Relaxed structures: Zr3GaN

In Zr3GaN, one N atom in 6 was replaced by H, C or O. All runs used one cell of 30 atoms, in which the atoms and the lattice relaxed.

Zr3GaN (Cmcm), relaxed in r2SCAN+D3(BJ):
{"group": "Cmcm", "cell": {"a": 3.383, "b": 11.349, "c": 8.817}, "sites": [["Ga", "4c", 0, 0.2526, 0.75], ["N", "4a", 0, 0, 0], ["Zr", "4c", 0, 0.051, 0.25], ["Zr", "8f", 0, 0.3724, 0.0469]]}

Zr3GaN (Cmcm), relaxed in HSE06:
{"group": "Cmcm", "cell": {"a": 3.374, "b": 11.401, "c": 8.85}, "sites": [["Ga", "4c", 0, 0.2525, 0.75], ["N", "4a", 0, 0, 0], ["Zr", "4c", 0, 0.0496, 0.25], ["Zr", "8f", 0, 0.3734, 0.0456]]}

H substituting for N in Zr3GaN (Cmcm), 1 in 6, relaxed in r2SCAN:
{"group": "C2/m", "cell": {"a": 11.332, "b": 10.334, "c": 8.816, "beta": 90.25}, "sites": [["Ga", "4i", 0.2443, 0, 0.7545], ["Ga", "8j", 0.245, 0.1624, 0.2522], ["H", "2a", 0, 0, 0], ["N", "2c", 0, 0, 0.5], ["N", "4g", 0, 0.3387, 0], ["N", "4h", 0, 0.3331, 0.5], ["Zr", "4i", 0.0426, 0, 0.2457], ["Zr", "4i", 0.1271, 0.5, 0.5473], ["Zr", "4i", 0.1296, 0.5, 0.9521], ["Zr", "8j", 0.0541, 0.3371, 0.2504], ["Zr", "8j", 0.1278, 0.1681, 0.5437], ["Zr", "8j", 0.1323, 0.1822, 0.9535]]}

H substituting for N in Zr3GaN (Cmcm), 1 in 6, relaxed in PBEsol:
{"group": "C2/m", "cell": {"a": 11.236, "b": 10.223, "c": 8.755, "beta": 90.42}, "sites": [["Ga", "4i", 0.2449, 0, 0.7543], ["Ga", "8j", 0.244, 0.1616, 0.252], ["H", "2a", 0, 0, 0], ["N", "2c", 0, 0, 0.5], ["N", "4g", 0, 0.3382, 0], ["N", "4h", 0, 0.3333, 0.5], ["Zr", "4i", 0.0401, 0, 0.2458], ["Zr", "4i", 0.127, 0.5, 0.5472], ["Zr", "4i", 0.1289, 0.5, 0.9515], ["Zr", "8j", 0.0531, 0.3368, 0.2505], ["Zr", "8j", 0.1277, 0.1681, 0.5436], ["Zr", "8j", 0.1324, 0.1825, 0.9529]]}

H substituting for N in Zr3GaN (Cmcm), 1 in 6, relaxed in r2SCAN+D3(BJ):
{"group": "C2/m", "cell": {"a": 11.269, "b": 10.293, "c": 8.778, "beta": 90.24}, "sites": [["Ga", "4i", 0.2442, 0, 0.7545], ["Ga", "8j", 0.2452, 0.1626, 0.2522], ["H", "2a", 0, 0, 0], ["N", "2c", 0, 0, 0.5], ["N", "4g", 0, 0.3386, 0], ["N", "4h", 0, 0.3331, 0.5], ["Zr", "4i", 0.0429, 0, 0.2455], ["Zr", "4i", 0.1275, 0.5, 0.5473], ["Zr", "4i", 0.13, 0.5, 0.952], ["Zr", "8j", 0.0542, 0.337, 0.2503], ["Zr", "8j", 0.1282, 0.168, 0.5439], ["Zr", "8j", 0.1325, 0.1817, 0.9535]]}

H substituting for N in Zr3GaN (Cmcm), 1 in 6, relaxed in HSE06:
{"group": "C2/m", "cell": {"a": 11.335, "b": 10.253, "c": 8.823, "beta": 90.25}, "sites": [["Ga", "4i", 0.244, 0, 0.7542], ["Ga", "8j", 0.2453, 0.1624, 0.252], ["H", "2a", 0, 0, 0], ["N", "2c", 0, 0, 0.5], ["N", "4g", 0, 0.3387, 0], ["N", "4h", 0, 0.333, 0.5], ["Zr", "4i", 0.0405, 0, 0.2453], ["Zr", "4i", 0.1264, 0.5, 0.5459], ["Zr", "4i", 0.1287, 0.5, 0.9532], ["Zr", "8j", 0.0525, 0.3374, 0.2503], ["Zr", "8j", 0.127, 0.168, 0.5421], ["Zr", "8j", 0.1316, 0.1826, 0.9547]]}

C substituting for N in Zr3GaN (Cmcm), 1 in 6, relaxed in r2SCAN:
{"group": "C2/m", "cell": {"a": 11.435, "b": 10.194, "c": 8.885, "beta": 90.13}, "sites": [["C", "2a", 0, 0, 0], ["Ga", "4i", 0.2475, 0.5, 0.2503], ["Ga", "8j", 0.2473, 0.1668, 0.2507], ["N", "2c", 0, 0, 0.5], ["N", "4g", 0, 0.3333, 0], ["N", "4h", 0, 0.3333, 0.5], ["Zr", "4i", 0.0506, 0, 0.2508], ["Zr", "4i", 0.1267, 0.5, 0.9523], ["Zr", "4i", 0.1271, 0.5, 0.5471], ["Zr", "8j", 0.0505, 0.334, 0.2503], ["Zr", "8j", 0.1272, 0.1669, 0.5462], ["Zr", "8j", 0.128, 0.168, 0.9526]]}

C substituting for N in Zr3GaN (Cmcm), 1 in 6, relaxed in PBEsol:
{"group": "C2/m", "cell": {"a": 11.336, "b": 10.087, "c": 8.824, "beta": 90.13}, "sites": [["C", "2a", 0, 0, 0], ["Ga", "4i", 0.2471, 0.5, 0.2503], ["Ga", "8j", 0.2468, 0.1667, 0.251], ["N", "2c", 0, 0, 0.5], ["N", "4g", 0, 0.3333, 0], ["N", "4h", 0, 0.3333, 0.5], ["Zr", "4i", 0.05, 0, 0.2507], ["Zr", "4i", 0.1266, 0.5, 0.9521], ["Zr", "4i", 0.1268, 0.5, 0.5469], ["Zr", "8j", 0.0497, 0.3338, 0.2501], ["Zr", "8j", 0.1269, 0.1668, 0.5462], ["Zr", "8j", 0.1281, 0.1681, 0.9524]]}

C substituting for N in Zr3GaN (Cmcm), 1 in 6, relaxed in r2SCAN+D3(BJ):
{"group": "C2/m", "cell": {"a": 11.372, "b": 10.154, "c": 8.848, "beta": 90.13}, "sites": [["C", "2a", 0, 0, 0], ["Ga", "4i", 0.2476, 0.5, 0.2502], ["Ga", "8j", 0.2473, 0.1668, 0.2507], ["N", "2c", 0, 0, 0.5], ["N", "4g", 0, 0.3334, 0], ["N", "4h", 0, 0.3333, 0.5], ["Zr", "4i", 0.0508, 0, 0.2509], ["Zr", "4i", 0.1271, 0.5, 0.9522], ["Zr", "4i", 0.1275, 0.5, 0.5472], ["Zr", "8j", 0.0506, 0.3339, 0.2503], ["Zr", "8j", 0.1276, 0.1669, 0.5462], ["Zr", "8j", 0.1284, 0.168, 0.9525]]}

C substituting for N in Zr3GaN (Cmcm), 1 in 6, relaxed in HSE06:
{"group": "C2/m", "cell": {"a": 11.422, "b": 10.134, "c": 8.88, "beta": 90.13}, "sites": [["C", "2a", 0, 0, 0], ["Ga", "4i", 0.2479, 0.5, 0.2503], ["Ga", "8j", 0.2476, 0.1667, 0.2506], ["N", "2c", 0, 0, 0.5], ["N", "4g", 0, 0.3333, 0], ["N", "4h", 0, 0.3332, 0.5], ["Zr", "4i", 0.0491, 0, 0.2506], ["Zr", "4i", 0.126, 0.5, 0.9536], ["Zr", "4i", 0.1264, 0.5, 0.546], ["Zr", "8j", 0.0493, 0.334, 0.2503], ["Zr", "8j", 0.1265, 0.1669, 0.545], ["Zr", "8j", 0.1275, 0.168, 0.9538]]}

O substituting for N in Zr3GaN (Cmcm), 1 in 6, relaxed in r2SCAN:
{"group": "C2/m", "cell": {"a": 11.375, "b": 10.218, "c": 8.836, "beta": 90.12}, "sites": [["Ga", "4i", 0.2485, 0.5, 0.7505], ["Ga", "8j", 0.2469, 0.1656, 0.7498], ["N", "2c", 0, 0, 0.5], ["N", "4g", 0, 0.3341, 0], ["N", "4h", 0, 0.3335, 0.5], ["O", "2a", 0, 0, 0], ["Zr", "4i", 0.0509, 0, 0.7473], ["Zr", "4i", 0.1274, 0.5, 0.4535], ["Zr", "4i", 0.1279, 0.5, 0.0467], ["Zr", "8j", 0.052, 0.3338, 0.7499], ["Zr", "8j", 0.1275, 0.1673, 0.4525], ["Zr", "8j", 0.1284, 0.1696, 0.0467]]}

O substituting for N in Zr3GaN (Cmcm), 1 in 6, relaxed in PBEsol:
{"group": "C2/m", "cell": {"a": 11.275, "b": 10.117, "c": 8.779, "beta": 90.11}, "sites": [["Ga", "4i", 0.2484, 0.5, 0.7505], ["Ga", "8j", 0.2467, 0.1657, 0.75], ["N", "2c", 0, 0, 0.5], ["N", "4g", 0, 0.3342, 0], ["N", "4h", 0, 0.3335, 0.5], ["O", "2a", 0, 0, 0], ["Zr", "4i", 0.0498, 0, 0.7472], ["Zr", "4i", 0.1273, 0.5, 0.4533], ["Zr", "4i", 0.1277, 0.5, 0.0466], ["Zr", "8j", 0.051, 0.3338, 0.7499], ["Zr", "8j", 0.1273, 0.1673, 0.4526], ["Zr", "8j", 0.1279, 0.1694, 0.0466]]}

O substituting for N in Zr3GaN (Cmcm), 1 in 6, relaxed in r2SCAN+D3(BJ):
{"group": "C2/m", "cell": {"a": 11.314, "b": 10.179, "c": 8.798, "beta": 90.13}, "sites": [["Ga", "4i", 0.2486, 0.5, 0.7505], ["Ga", "8j", 0.247, 0.1657, 0.7499], ["N", "2c", 0, 0, 0.5], ["N", "4g", 0, 0.334, 0], ["N", "4h", 0, 0.3335, 0.5], ["O", "2a", 0, 0, 0], ["Zr", "4i", 0.0511, 0, 0.7473], ["Zr", "4i", 0.1278, 0.5, 0.4534], ["Zr", "4i", 0.1283, 0.5, 0.0468], ["Zr", "8j", 0.0521, 0.3339, 0.75], ["Zr", "8j", 0.1279, 0.1673, 0.4524], ["Zr", "8j", 0.1287, 0.1694, 0.0468]]}

O substituting for N in Zr3GaN (Cmcm), 1 in 6, relaxed in HSE06:
{"group": "C2/m", "cell": {"a": 11.366, "b": 10.146, "c": 8.838, "beta": 90.12}, "sites": [["Ga", "4i", 0.2487, 0.5, 0.7504], ["Ga", "8j", 0.2471, 0.1657, 0.7498], ["N", "2c", 0, 0, 0.5], ["N", "4g", 0, 0.3341, 0], ["N", "4h", 0, 0.3335, 0.5], ["O", "2a", 0, 0, 0], ["Zr", "4i", 0.0498, 0, 0.747], ["Zr", "4i", 0.1268, 0.5, 0.4549], ["Zr", "4i", 0.1272, 0.5, 0.0453], ["Zr", "8j", 0.0505, 0.3339, 0.7499], ["Zr", "8j", 0.1268, 0.1672, 0.4539], ["Zr", "8j", 0.1275, 0.1696, 0.0453]]}
